Relaxed structures from a DFT study of these cases:
- tricarbonyl(trimethylenemethane)ruthenium adsorbed on a full inhibitor layer of hexanethiol (bound by HexSH → C6H13S* + ½ H2; 6.1 per nm²) on bare Cu(111)
- the reaction Ru(tmm)(CO)3 → Ru(CO)3* + tmm* (Ru(tmm)(CO)3 = tricarbonyl(trimethylenemethane)ruthenium) at a full inhibitor layer of hexanethiol (bound by HexSH → C6H13S* + ½ H2; 6.1 per nm²) on bare Cu(111)
- the reaction Ru(tmm)(CO)3 → Ru(tmm)(CO)2* + CO* (Ru(tmm)(CO)3 = tricarbonyl(trimethylenemethane)ruthenium) at a full inhibitor layer of hexanethiol (bound by HexSH → C6H13S* + ½ H2; 6.1 per nm²) on bare Cu(111)
- the reaction [C6H13S]* + Ru(tmm)(CO)3 → [C6H13S]Ru(tmm)(CO)2* + CO (Ru(tmm)(CO)3 = tricarbonyl(trimethylenemethane)ruthenium) at a full inhibitor layer of hexanethiol (bound by HexSH → C6H13S* + ½ H2; 6.1 per nm²) on bare Cu(111)
- tricarbonyl(trimethylenemethane)ruthenium adsorbed on a full inhibitor layer of hexanethiol (bound by HexSH → C6H13S* + ½ H2; 6.1 per nm²), less one molecule per cell, on bare Cu(111)
- the reaction Ru(tmm)(CO)3 → Ru(tmm)(CO)2* + CO* (Ru(tmm)(CO)3 = tricarbonyl(trimethylenemethane)ruthenium) at a full inhibitor layer of hexanethiol (bound by HexSH → C6H13S* + ½ H2; 6.1 per nm²), less one molecule per cell, on bare Cu(111)
- the reaction [C6H13S]* + Ru(tmm)(CO)3 → [C6H13S]Ru(tmm)(CO)2* + CO (Ru(tmm)(CO)3 = tricarbonyl(trimethylenemethane)ruthenium) at a full inhibitor layer of hexanethiol (bound by HexSH → C6H13S* + ½ H2; 6.1 per nm²), less one molecule per cell, on bare Cu(111)
- the reaction Ru(tmm)(CO)3 → Ru(CO)3* + tmm* (Ru(tmm)(CO)3 = tricarbonyl(trimethylenemethane)ruthenium) at a full inhibitor layer of hexanethiol (bound by HexSH → C6H13S* + ½ H2; 6.1 per nm²), less one molecule per cell, on bare Cu(111)

They can include metastable forms and reference structures, such as a clean host or a free molecule. Learned potentials proposed many of the starting structures, and made any amorphous part.

A slab (C61Cu108H123O3RuS9), relaxed in r2SCAN+rVV10 with the first 54 atoms held:
305
Lattice="13.0813 0 0 -6.5407 11.3288 0 0 0 35" pbc="T T F"
Cu 2.907 0 6
Cu 7.267 0 6
Cu 11.628 0 6
Cu 0.727 1.259 6
Cu 5.087 1.259 6
Cu 9.448 1.259 6
Cu -1.454 2.518 6
Cu 2.907 2.518 6
Cu 7.267 2.518 6
Cu 0.727 3.776 6
Cu 5.087 3.776 6
Cu 9.448 3.776 6
Cu -1.454 5.035 6
Cu 2.907 5.035 6
Cu 7.267 5.035 6
Cu -3.634 6.294 6
Cu 0.727 6.294 6
Cu 5.087 6.294 6
Cu -1.454 7.553 6
Cu 2.907 7.553 6
Cu 7.267 7.553 6
Cu -3.634 8.811 6
Cu 0.727 8.811 6
Cu 5.087 8.811 6
Cu -5.814 10.07 6
Cu -1.453 10.07 6
Cu 2.907 10.07 6
Cu 1.454 0 8.056
Cu 5.814 0 8.056
Cu 10.174 0 8.056
Cu -0.727 1.259 8.056
Cu 3.634 1.259 8.056
Cu 7.994 1.259 8.056
Cu 1.454 2.518 8.056
Cu 5.814 2.518 8.056
Cu 10.174 2.518 8.056
Cu -0.727 3.776 8.056
Cu 3.634 3.776 8.056
Cu 7.994 3.776 8.056
Cu -2.907 5.035 8.056
Cu 1.454 5.035 8.056
Cu 5.814 5.035 8.056
Cu -0.727 6.294 8.056
Cu 3.634 6.294 8.056
Cu 7.994 6.294 8.056
Cu -2.907 7.553 8.056
Cu 1.454 7.553 8.056
Cu 5.814 7.553 8.056
Cu -5.087 8.811 8.056
Cu -0.727 8.811 8.056
Cu 3.634 8.811 8.056
Cu -2.907 10.07 8.056
Cu 1.454 10.07 8.056
Cu 5.814 10.07 8.056
Cu 2.165 1.248 10.095
Cu 6.525 1.248 10.094
Cu 10.885 1.248 10.094
Cu 0.001 2.513 10.092
Cu 4.361 2.513 10.093
Cu 8.722 2.514 10.092
Cu 2.179 3.759 10.134
Cu 6.539 3.76 10.132
Cu 10.9 3.76 10.133
Cu -0.016 5.024 10.095
Cu 4.345 5.024 10.094
Cu 8.705 5.024 10.095
Cu -2.18 6.29 10.093
Cu 2.181 6.289 10.093
Cu 6.541 6.29 10.093
Cu -0.001 7.535 10.134
Cu 4.359 7.536 10.132
Cu 8.72 7.536 10.133
Cu -2.196 8.8 10.095
Cu 2.164 8.8 10.093
Cu 6.525 8.8 10.094
Cu -4.36 10.066 10.093
Cu 0.001 10.066 10.093
Cu 4.361 10.066 10.092
Cu -2.181 11.312 10.134
Cu 2.179 11.313 10.132
Cu 6.54 11.312 10.133
Cu 0.759 1.287 12.145
Cu 5.119 1.287 12.147
Cu 9.478 1.287 12.147
Cu 2.9 2.52 12.148
Cu 7.259 2.523 12.144
Cu 11.619 2.521 12.145
Cu 0.676 3.755 12.143
Cu 5.037 3.757 12.145
Cu 9.397 3.757 12.145
Cu -1.422 5.062 12.147
Cu 2.939 5.062 12.147
Cu 7.298 5.063 12.147
Cu 0.719 6.296 12.148
Cu 5.078 6.298 12.145
Cu 9.439 6.297 12.147
Cu -1.505 7.532 12.144
Cu 2.856 7.533 12.143
Cu 7.217 7.533 12.144
Cu -3.602 8.839 12.147
Cu 0.759 8.839 12.146
Cu 5.119 8.84 12.145
Cu -1.461 10.073 12.148
Cu 2.898 10.074 12.143
Cu 7.259 10.073 12.146
Cu -3.684 11.308 12.144
Cu 0.677 11.31 12.144
Cu 5.036 11.309 12.143
S 3.658 1.201 13.915
S 8.011 1.212 13.914
S 12.377 1.204 13.912
S 1.477 4.978 13.915
S 5.831 4.988 13.915
S 10.195 4.983 13.915
S -0.702 8.753 13.915
S 3.655 8.759 13.91
S 8.016 8.758 13.915
H 1.993 9.877 15.248
H 3.529 10.759 15.244
H 2.005 2.312 15.269
H 6.348 2.328 15.252
H 10.713 2.304 15.26
H -0.84 3.198 15.253
H 3.544 3.187 15.269
H 7.884 3.209 15.253
H -0.173 6.092 15.271
H 4.169 6.102 15.256
H 8.531 6.081 15.267
H -3.022 6.976 15.26
H 1.368 6.963 15.27
H 5.705 6.983 15.256
C 3.076 9.769 15.349
H -2.356 9.863 15.269
H 6.353 9.859 15.265
H -0.817 10.739 15.269
H -5.198 10.751 15.259
C 3.088 2.198 15.367
C 7.431 2.219 15.355
C 11.797 2.204 15.357
C 0.91 5.975 15.367
C 5.252 5.993 15.358
C 9.616 5.982 15.363
C -1.272 9.749 15.366
C 7.438 9.758 15.362
C -0.878 1.52 16.648
C 7.825 1.533 16.649
C 3.472 9.086 16.644
H 3.05 0.494 16.67
H 7.393 0.525 16.67
H 11.786 0.505 16.666
H 0.211 1.396 16.666
H 4.572 1.358 16.669
H 8.912 1.393 16.668
C 3.485 1.501 16.654
H 0.866 4.272 16.67
H 5.215 4.298 16.673
H 9.606 4.283 16.673
H 2.392 5.128 16.667
H -1.969 5.174 16.67
H 6.733 5.169 16.673
C -3.059 5.297 16.654
C 1.305 5.276 16.654
C 5.645 5.307 16.652
H -1.312 8.046 16.67
H 3.042 8.077 16.667
H 7.423 8.059 16.672
H -4.15 8.946 16.671
H 0.211 8.908 16.668
H 4.56 8.948 16.663
C -0.876 9.052 16.654
C 7.842 9.072 16.653
C 3.051 2.263 17.902
C 7.387 2.302 17.892
C 11.753 2.279 17.891
H 1.964 2.408 17.886
H 6.299 2.442 17.876
H 10.663 2.404 17.872
H -0.912 3.295 17.874
H 3.485 3.271 17.887
H 7.818 3.311 17.872
C 0.878 6.041 17.903
C 5.204 6.076 17.893
C 9.576 6.057 17.899
H -0.209 6.194 17.888
H 4.115 6.217 17.872
H 8.485 6.18 17.882
H 1.319 7.046 17.889
H -3.092 7.073 17.879
H 5.634 7.086 17.874
C -1.306 9.816 17.902
C 7.395 9.833 17.897
C 3.031 9.858 17.882
H -2.393 9.963 17.888
H 1.943 9.998 17.862
H 6.305 9.959 17.88
H -5.27 10.849 17.877
H -0.87 10.824 17.885
H 3.461 10.868 17.859
H 3.022 0.548 19.202
H 7.362 0.592 19.198
H 11.749 0.566 19.194
H 4.54 1.415 19.206
H 0.171 1.459 19.201
H 8.881 1.455 19.188
C 3.452 1.558 19.192
C 7.793 1.601 19.182
C 12.161 1.583 19.183
H 0.831 4.325 19.203
H 9.577 4.345 19.204
H 5.171 4.369 19.204
H -2.002 5.239 19.203
H 2.36 5.174 19.203
H 6.689 5.235 19.204
C 1.273 5.33 19.192
C -3.092 5.363 19.19
C 5.601 5.379 19.188
H -1.341 8.104 19.206
H 7.393 8.124 19.205
H 3.001 8.155 19.196
H -4.184 9.015 19.205
H 0.183 8.961 19.201
H 4.518 9.022 19.195
C -5.275 9.141 19.19
C -0.904 9.111 19.191
C 3.43 9.165 19.178
C 3.021 2.305 20.447
C 7.377 2.35 20.441
C 11.714 2.323 20.436
H 1.934 2.446 20.428
H 6.289 2.49 20.436
H 10.625 2.454 20.406
H -0.951 3.338 20.423
H 3.449 3.314 20.429
H 7.803 3.36 20.416
C 0.854 6.081 20.448
C 5.171 6.132 20.44
C 9.548 6.105 20.445
H -0.229 6.245 20.424
H 8.459 6.23 20.424
H 4.085 6.284 20.416
H -3.121 7.121 20.425
H 1.303 7.082 20.437
H 5.608 7.138 20.423
C -1.323 9.864 20.447
C 2.997 9.922 20.426
C 7.365 9.886 20.442
H -2.409 10.014 20.431
H 6.276 10.011 20.421
H 1.911 10.069 20.397
H -5.305 10.902 20.421
H -0.888 10.87 20.425
H 3.43 10.929 20.405
C 3.423 1.601 21.736
C 7.798 1.647 21.725
C 12.11 1.622 21.727
C -3.121 5.409 21.735
C 1.233 5.362 21.736
C 5.56 5.423 21.729
C -5.306 9.193 21.735
C -0.921 9.161 21.737
C 3.383 9.219 21.719
H 2.985 0.601 21.794
H 11.679 0.617 21.778
H 7.351 0.651 21.793
H 0.114 1.516 21.804
H 4.509 1.489 21.807
H 8.884 1.518 21.765
H 0.773 4.371 21.784
H 5.098 4.433 21.789
H 9.53 4.406 21.797
H 2.316 5.224 21.809
H -2.034 5.3 21.795
H 6.643 5.277 21.792
H -1.373 8.167 21.801
H 2.937 8.223 21.775
H 7.345 8.19 21.798
H 0.164 9.03 21.794
H -4.219 9.086 21.797
H 4.467 9.092 21.794
H 3.089 2.16 22.614
H 7.493 2.21 22.608
H 11.772 2.176 22.605
H 0.908 5.924 22.616
H 5.249 5.993 22.608
H 9.632 5.969 22.613
H -1.235 9.729 22.615
H 3.052 9.778 22.597
H 7.444 9.755 22.611
O 0.874 3.065 24.309
O 5.542 3.085 24.27
O 3.187 7.11 24.282
C 1.768 3.584 24.798
C 4.651 3.595 24.774
C 3.195 6.082 24.783
Ru 3.214 4.421 25.73
C 3.238 3.028 27.487
C 2.022 5.112 27.497
C 4.435 5.124 27.472
H 2.323 2.463 27.609
H 4.161 2.471 27.591
H 1.08 4.593 27.62
H 5.384 4.613 27.576
H 1.991 6.189 27.61
H 4.458 6.2 27.585
C 3.235 4.422 27.809

A slab (C55Cu108H110O3RuS8), relaxed in r2SCAN+rVV10 with the first 54 atoms held:
285
Lattice="13.0813 0 0 -6.5407 11.3288 0 0 0 32.5" pbc="T T F"
Cu 2.907 0 6
Cu 7.267 0 6
Cu 11.628 0 6
Cu 0.727 1.259 6
Cu 5.087 1.259 6
Cu 9.448 1.259 6
Cu -1.454 2.518 6
Cu 2.907 2.518 6
Cu 7.267 2.518 6
Cu 0.727 3.776 6
Cu 5.087 3.776 6
Cu 9.448 3.776 6
Cu -1.454 5.035 6
Cu 2.907 5.035 6
Cu 7.267 5.035 6
Cu -3.634 6.294 6
Cu 0.727 6.294 6
Cu 5.087 6.294 6
Cu -1.454 7.553 6
Cu 2.907 7.553 6
Cu 7.267 7.553 6
Cu -3.634 8.811 6
Cu 0.727 8.811 6
Cu 5.087 8.811 6
Cu -5.814 10.07 6
Cu -1.453 10.07 6
Cu 2.907 10.07 6
Cu 1.454 0 8.056
Cu 5.814 0 8.056
Cu 10.174 0 8.056
Cu -0.727 1.259 8.056
Cu 3.634 1.259 8.056
Cu 7.994 1.259 8.056
Cu 1.454 2.518 8.056
Cu 5.814 2.518 8.056
Cu 10.174 2.518 8.056
Cu -0.727 3.776 8.056
Cu 3.634 3.776 8.056
Cu 7.994 3.776 8.056
Cu -2.907 5.035 8.056
Cu 1.454 5.035 8.056
Cu 5.814 5.035 8.056
Cu -0.727 6.294 8.056
Cu 3.634 6.294 8.056
Cu 7.994 6.294 8.056
Cu -2.907 7.553 8.056
Cu 1.454 7.553 8.056
Cu 5.814 7.553 8.056
Cu -5.087 8.811 8.056
Cu -0.727 8.811 8.056
Cu 3.634 8.811 8.056
Cu -2.907 10.07 8.056
Cu 1.454 10.07 8.056
Cu 5.814 10.07 8.056
Cu 6.524 1.228 10.105
Cu 10.879 1.243 10.116
Cu 2.169 1.254 10.095
Cu -0.004 2.518 10.095
Cu 4.369 2.519 10.108
Cu 8.739 2.505 10.104
Cu 2.176 3.757 10.138
Cu 6.533 3.77 10.105
Cu 10.903 3.763 10.136
Cu -0.015 5.03 10.103
Cu 4.341 5.009 10.1
Cu 8.697 5.019 10.109
Cu -2.186 6.29 10.094
Cu 2.172 6.278 10.073
Cu 6.556 6.286 10.098
Cu -0.005 7.539 10.138
Cu 4.367 7.521 10.075
Cu 8.723 7.538 10.137
Cu -2.195 8.807 10.095
Cu 2.154 8.801 10.095
Cu 6.539 8.801 10.075
Cu -4.367 10.069 10.102
Cu 0.007 10.07 10.115
Cu 4.366 10.077 10.094
Cu -2.186 11.311 10.136
Cu 2.175 11.318 10.099
Cu 6.539 11.317 10.139
Cu 0.766 1.287 12.134
Cu 2.917 2.529 12.15
Cu 7.257 2.519 12.065
Cu 11.6 2.497 12.148
Cu 0.668 3.749 12.15
Cu -1.414 5.064 12.144
Cu 2.944 5.076 12.148
Cu 5.074 6.301 12.095
Cu 9.421 6.285 12.15
Cu -1.512 7.526 12.132
Cu 7.198 7.532 12.147
Cu 2.931 7.562 12.087
Cu -3.598 8.84 12.148
Cu 5.052 8.787 12.087
Cu 2.924 10.025 12.101
Cu -1.436 10.077 12.148
Cu -3.695 11.3 12.141
Cu 7.27 0.002 12.199
Cu 9.431 1.25 12.201
Cu 5.146 1.291 12.159
Cu 9.376 3.732 12.156
Cu 5.066 3.79 12.199
Cu 7.253 5.054 12.202
Cu 0.752 6.309 12.154
Cu 0.813 8.824 12.189
Cu 7.229 10.046 12.156
Cu 5.02 11.252 12.188
S -0.682 1.181 13.893
S 3.667 1.179 13.893
S 1.479 4.96 13.911
S 10.205 4.957 13.894
S -0.7 8.726 13.894
S 8.032 8.733 13.914
S 8.434 0.48 14.096
S 5.963 4.759 14.081
H 4.107 6.209 14.665
H 5.648 7.091 14.67
H 6.588 1.893 14.788
H 8.118 2.783 14.787
C 5.156 6.163 14.977
C 7.645 1.837 15.068
H 10.653 2.174 15.21
H -0.685 10.731 15.212
H 2.054 2.338 15.252
H -0.927 3.118 15.293
H 3.64 3.135 15.282
H 8.531 5.963 15.287
H -0.176 6.078 15.257
H -3.063 6.932 15.255
H 1.376 6.923 15.305
H 6.373 9.796 15.302
H -2.253 9.904 15.296
H -5.206 10.727 15.253
C 11.735 2.11 15.35
C 3.129 2.171 15.359
C 0.902 5.941 15.372
C 9.621 5.919 15.362
C 7.461 9.722 15.371
C -1.171 9.762 15.353
C 5.26 5.974 16.478
H 11.664 0.396 16.636
H 2.985 0.456 16.643
C 3.476 1.437 16.639
C 12.108 1.399 16.637
C 7.798 1.576 16.554
H -1.905 5.183 16.647
C -2.999 5.25 16.643
H 0.349 8.967 16.638
C -0.741 9.083 16.639
H 4.553 1.236 16.663
H 0.114 1.255 16.666
H 0.78 4.228 16.657
H 9.716 4.218 16.667
H 2.339 5.026 16.676
C 1.26 5.214 16.654
H 7.54 8.027 16.684
H -1.16 8.069 16.668
H -4.072 8.98 16.656
C -5.166 9.056 16.655
H 7.349 0.607 16.805
H 8.863 1.485 16.802
H 4.793 5.023 16.767
H 6.314 5.897 16.771
H 3.545 7.201 16.911
H 5.063 8.073 16.912
H 6.099 2.769 17.134
H 7.608 3.644 17.127
C 4.596 7.128 17.219
C 7.162 2.678 17.392
C 3.069 2.218 17.884
C 11.667 2.158 17.886
H 10.578 2.285 17.877
H 1.989 2.416 17.856
H -0.994 3.171 17.866
H 3.554 3.203 17.873
C 0.852 5.989 17.902
C 9.61 5.995 17.888
H 8.514 6.065 17.879
H -0.223 6.206 17.868
H -3.105 7.03 17.856
H 1.352 6.965 17.905
C -5.63 9.802 17.901
C -1.179 9.844 17.888
H 6.356 9.861 17.906
H -2.267 9.986 17.868
H -5.277 10.84 17.864
H -0.745 10.851 17.88
C 4.674 6.991 18.732
C 7.306 2.441 18.887
H 4.204 6.047 19.039
H 5.726 6.914 19.038
H 8.371 2.35 19.143
H 11.676 0.444 19.19
H 2.959 0.5 19.174
H 0.098 1.343 19.176
H 4.501 1.324 19.219
C 3.419 1.497 19.179
H 6.859 1.473 19.151
C 12.088 1.461 19.173
H 0.647 4.284 19.2
H 9.681 4.309 19.225
H 2.245 4.992 19.205
H -1.922 5.243 19.177
C 1.178 5.245 19.19
C -3.016 5.336 19.183
H -1.228 8.125 19.176
H 7.611 8.102 19.212
H 2.965 8.223 19.166
H 0.302 8.979 19.192
H -4.051 9.122 19.196
C -0.786 9.13 19.175
H 4.483 9.089 19.162
C -5.149 9.15 19.191
H 5.611 3.621 19.476
H 7.123 4.502 19.459
C 4.016 8.147 19.472
C 6.675 3.539 19.73
C 11.662 2.198 20.436
C 2.979 2.25 20.427
H 1.904 2.459 20.361
H -1.069 3.235 20.386
H 3.469 3.231 20.446
C 0.825 6.032 20.445
C -3.452 6.092 20.431
H -0.238 6.294 20.416
H 1.363 6.987 20.432
H -3.11 7.131 20.36
C -5.643 9.858 20.445
C -1.213 9.865 20.438
H 6.342 9.876 20.438
H -2.286 10.08 20.387
H -5.332 10.907 20.411
H 10.567 2.257 20.47
H 8.534 6.142 20.455
H -0.716 10.843 20.474
O 2.268 11.157 20.671
C 4.103 8.002 20.983
C 6.836 3.292 21.223
H 3.611 7.085 21.321
H 5.144 7.957 21.315
H 6.374 2.344 21.512
H 7.894 3.235 21.494
H 3.626 8.844 21.487
H 0.195 1.49 21.701
C 3.283 1.502 21.716
C 12.184 1.544 21.708
C 1.136 5.284 21.733
C -2.941 5.465 21.72
H -1.409 8.111 21.699
C -0.909 9.084 21.709
C -5.147 9.217 21.734
H 2.757 0.545 21.754
H 11.807 0.522 21.809
H 4.35 1.287 21.801
H 6.38 4.082 21.825
H 0.583 4.342 21.786
H 9.811 4.429 21.81
H 2.199 5.039 21.801
H -1.848 5.459 21.752
H 7.611 8.175 21.806
H 0.164 8.899 21.81
H -4.054 9.221 21.782
C 2.208 11.26 21.81
H -1.197 2.1 22.598
H 2.991 2.078 22.597
H 0.871 5.875 22.614
H -3.297 6.004 22.601
H -1.242 9.62 22.6
H -5.52 9.746 22.614
H 2.352 8.545 23.357
H 4.497 9.789 23.356
Ru 8.681 0.048 23.722
C 6.817 0.433 23.888
C 9.266 1.86 23.885
O 9.628 2.934 24.047
O 5.706 0.65 24.055
C 2.02 9.18 24.169
C 4.109 10.394 24.167
H 1.098 8.888 24.656
H 4.82 11.051 24.652
C 2.997 9.906 24.921
C 2.46 10.83 25.87
H 9.679 0.164 26.394
H 1.549 10.569 26.394

A slab (C48Cu108H104S8), relaxed in r2SCAN+rVV10 with the first 54 atoms held:
268
Lattice="13.0813 0 0 -6.5407 11.3288 0 0 0 30" pbc="T T F"
Cu 2.907 0 6
Cu 7.267 0 6
Cu 11.628 0 6
Cu 0.727 1.259 6
Cu 5.087 1.259 6
Cu 9.448 1.259 6
Cu -1.454 2.518 6
Cu 2.907 2.518 6
Cu 7.267 2.518 6
Cu 0.727 3.776 6
Cu 5.087 3.776 6
Cu 9.448 3.776 6
Cu -1.454 5.035 6
Cu 2.907 5.035 6
Cu 7.267 5.035 6
Cu -3.634 6.294 6
Cu 0.727 6.294 6
Cu 5.087 6.294 6
Cu -1.454 7.553 6
Cu 2.907 7.553 6
Cu 7.267 7.553 6
Cu -3.634 8.811 6
Cu 0.727 8.811 6
Cu 5.087 8.811 6
Cu -5.814 10.07 6
Cu -1.453 10.07 6
Cu 2.907 10.07 6
Cu 1.454 0 8.056
Cu 5.814 0 8.056
Cu 10.174 0 8.056
Cu -0.727 1.259 8.056
Cu 3.634 1.259 8.056
Cu 7.994 1.259 8.056
Cu 1.454 2.518 8.056
Cu 5.814 2.518 8.056
Cu 10.174 2.518 8.056
Cu -0.727 3.776 8.056
Cu 3.634 3.776 8.056
Cu 7.994 3.776 8.056
Cu -2.907 5.035 8.056
Cu 1.454 5.035 8.056
Cu 5.814 5.035 8.056
Cu -0.727 6.294 8.056
Cu 3.634 6.294 8.056
Cu 7.994 6.294 8.056
Cu -2.907 7.553 8.056
Cu 1.454 7.553 8.056
Cu 5.814 7.553 8.056
Cu -5.087 8.811 8.056
Cu -0.727 8.811 8.056
Cu 3.634 8.811 8.056
Cu -2.907 10.07 8.056
Cu 1.454 10.07 8.056
Cu 5.814 10.07 8.056
Cu 8.702 0.023 10.103
Cu 13.062 -0.001 10.088
Cu 2.176 1.23 10.147
Cu 6.515 1.241 10.109
Cu 0.01 2.512 10.086
Cu 4.361 2.501 10.088
Cu 8.723 2.521 10.107
Cu 6.534 3.744 10.135
Cu 2.175 3.753 10.111
Cu 10.901 3.77 10.135
Cu -0.001 5.033 10.12
Cu 4.352 5.029 10.107
Cu 8.7 5.013 10.103
Cu -2.19 6.275 10.075
Cu 2.197 6.286 10.084
Cu 6.539 6.272 10.081
Cu 0.004 7.534 10.091
Cu 8.707 7.52 10.126
Cu 4.353 7.558 10.144
Cu -2.189 8.796 10.072
Cu 2.176 8.806 10.081
Cu 6.516 8.786 10.086
Cu -4.355 10.06 10.092
Cu -0.024 10.077 10.132
Cu 4.356 10.072 10.094
Cu -2.194 11.31 10.113
Cu 10.899 1.253 10.152
Cu 7.275 10.048 12.045
Cu 0.736 1.186 12.149
Cu 5.061 1.198 12.14
Cu 2.9 2.489 12.148
Cu 0.73 3.822 12.145
Cu 5.079 3.808 12.147
Cu 2.902 4.996 12.129
Cu 7.249 4.958 12.147
Cu 5.079 6.311 12.133
Cu 9.448 6.269 12.137
Cu -1.426 7.551 12.078
Cu 7.268 7.588 12.143
Cu -3.642 8.727 12.106
Cu 0.708 8.828 12.107
Cu 2.858 10.103 12.068
Cu 9.513 1.305 12.177
Cu -1.413 2.54 12.161
Cu 7.262 2.459 12.156
Cu 9.421 3.764 12.172
Cu -1.376 5.113 12.167
Cu 0.762 6.343 12.153
Cu 2.89 7.652 12.161
Cu 5.077 8.833 12.198
Cu -1.464 10.007 12.19
Cu -3.655 11.294 12.229
Cu 0.665 11.283 12.211
Cu 5.085 11.326 12.2
S 0.109 2.457 13.916
S 4.36 2.588 13.91
S -2.807 5.042 13.928
S 2.317 6.293 13.891
S 6.553 6.323 13.89
S 8.135 1.168 13.963
S -2.89 10.031 13.993
S 4.879 10.071 14.093
H 7.038 9.157 14.719
H -6.012 10.928 14.677
H 7.568 3.361 14.867
H -1.001 11.216 14.938
H -3.403 7.145 14.998
C 6.487 10.06 15.003
H 2.618 3.632 15.206
H 0.525 5.345 15.198
H 0.448 7.119 15.172
H 4.912 7.459 15.231
H 11.578 1.289 15.272
C 7.589 2.351 15.285
H 11.301 3.042 15.267
H 4.706 5.701 15.284
C -3.382 6.104 15.332
C 1.115 6.262 15.296
H 2.616 1.878 15.393
C -1.019 2.265 15.371
C 3.257 2.764 15.385
C 5.439 6.508 15.355
C -1.905 10.781 15.37
H 6.559 2.057 15.493
H 8.671 5.784 15.503
H 4.013 0.258 15.761
H -0.927 9.005 16.088
H 9.327 2.919 16.417
C 8.458 2.265 16.534
H -1.609 6.5 16.487
C -1.586 9.793 16.472
C 6.248 10.104 16.499
H 8.852 1.247 16.648
H 0.298 3.378 16.641
H 4.628 3.839 16.647
H 2.625 5.5 16.611
C -2.528 5.913 16.574
C 1.901 6.323 16.592
C 6.242 6.441 16.636
H 2.491 7.247 16.607
H 7.017 7.216 16.626
H 0.557 1.647 16.696
H 4.832 2.104 16.687
C -0.225 2.414 16.657
C 4.074 2.893 16.657
H -2.216 4.865 16.653
H 6.771 5.481 16.675
H 5.646 9.241 16.802
H -2.507 9.302 16.807
H 5.656 10.99 16.751
H -4.907 10.963 16.942
H -4.949 9.217 17.041
C -5.526 10.119 17.279
H 0.032 10.926 17.318
H 7.137 3.587 17.629
C -0.927 10.51 17.65
C 7.665 2.637 17.786
H 0.451 5.324 17.841
C -3.294 6.295 17.836
C 1.024 6.259 17.834
H 0.279 7.059 17.785
H -3.656 7.329 17.753
H 4.987 0.036 17.94
H 2.702 1.825 17.92
H 6.878 1.887 17.93
C -1.084 2.327 17.915
C 3.223 2.791 17.918
H 11.189 3.064 17.861
H 2.434 3.553 17.906
H 8.887 5.671 17.902
H 4.599 5.829 17.891
C 5.387 6.591 17.889
H 4.867 7.556 17.873
H 11.503 1.349 17.962
H -0.118 8.754 18.579
C -5.738 10.21 18.783
C -0.736 9.611 18.864
H 9.144 3.614 19.019
H -6.322 11.109 19.017
H 1.593 11.14 18.983
H 9.177 1.868 19.118
C 8.499 2.727 19.06
C -2.481 6.145 19.114
C 1.83 6.383 19.122
H -1.629 6.831 19.088
H 7.044 7.184 19.132
H 2.458 7.281 19.071
H -1.712 9.205 19.15
H 6.733 9.362 19.118
H 0.579 1.883 19.219
H 4.839 2.163 19.19
C -0.284 2.56 19.192
C 4.048 2.923 19.191
H 0.14 3.572 19.173
H 4.569 3.889 19.191
H -2.05 5.135 19.158
H 2.528 5.538 19.192
H 6.677 5.477 19.195
C 6.211 6.47 19.164
H -3.823 11.08 19.225
H -3.858 9.334 19.301
C -4.431 10.23 19.561
H 1.93 9.598 19.769
C 1.397 10.546 19.878
C -0.094 10.297 20.068
H 7.006 1.876 20.335
C 7.636 2.772 20.316
H 6.942 3.617 20.251
H 0.32 7.314 20.327
H -3.761 7.391 20.309
H -0.616 11.242 20.264
H 11.099 3.045 20.41
H 0.302 5.569 20.396
H 8.941 5.69 20.398
H 4.552 5.995 20.441
C -3.304 6.397 20.371
C 0.973 6.436 20.378
C 5.401 6.687 20.434
H 4.963 7.693 20.414
H 11.573 1.364 20.492
H 2.735 1.81 20.474
C -1.109 2.386 20.46
C 3.226 2.79 20.466
H 2.416 3.529 20.454
H 1.831 11.077 20.728
H -0.244 9.679 20.959
C -4.627 10.296 21.068
H -5.181 11.195 21.349
H -5.201 9.437 21.424
C 8.43 2.859 21.611
H 9.036 3.767 21.648
H -3.675 10.308 21.602
H 9.11 2.009 21.712
C -0.327 2.672 21.735
C 4.058 2.955 21.73
H 0.059 3.696 21.739
H -2.016 5.312 21.743
C -2.494 6.292 21.655
C 1.788 6.484 21.662
C 6.221 6.505 21.704
H -1.702 7.045 21.681
H 7.061 7.204 21.733
H 2.443 7.359 21.678
H 0.531 2.003 21.832
H 4.845 2.199 21.783
H 4.545 3.934 21.754
H 6.638 5.496 21.761
H 2.422 5.598 21.761
H 7.771 2.864 22.482
H -3.123 6.437 22.537
H 1.145 6.532 22.543
H -0.95 2.549 22.623
H 3.446 2.865 22.629
H 5.618 6.667 22.599
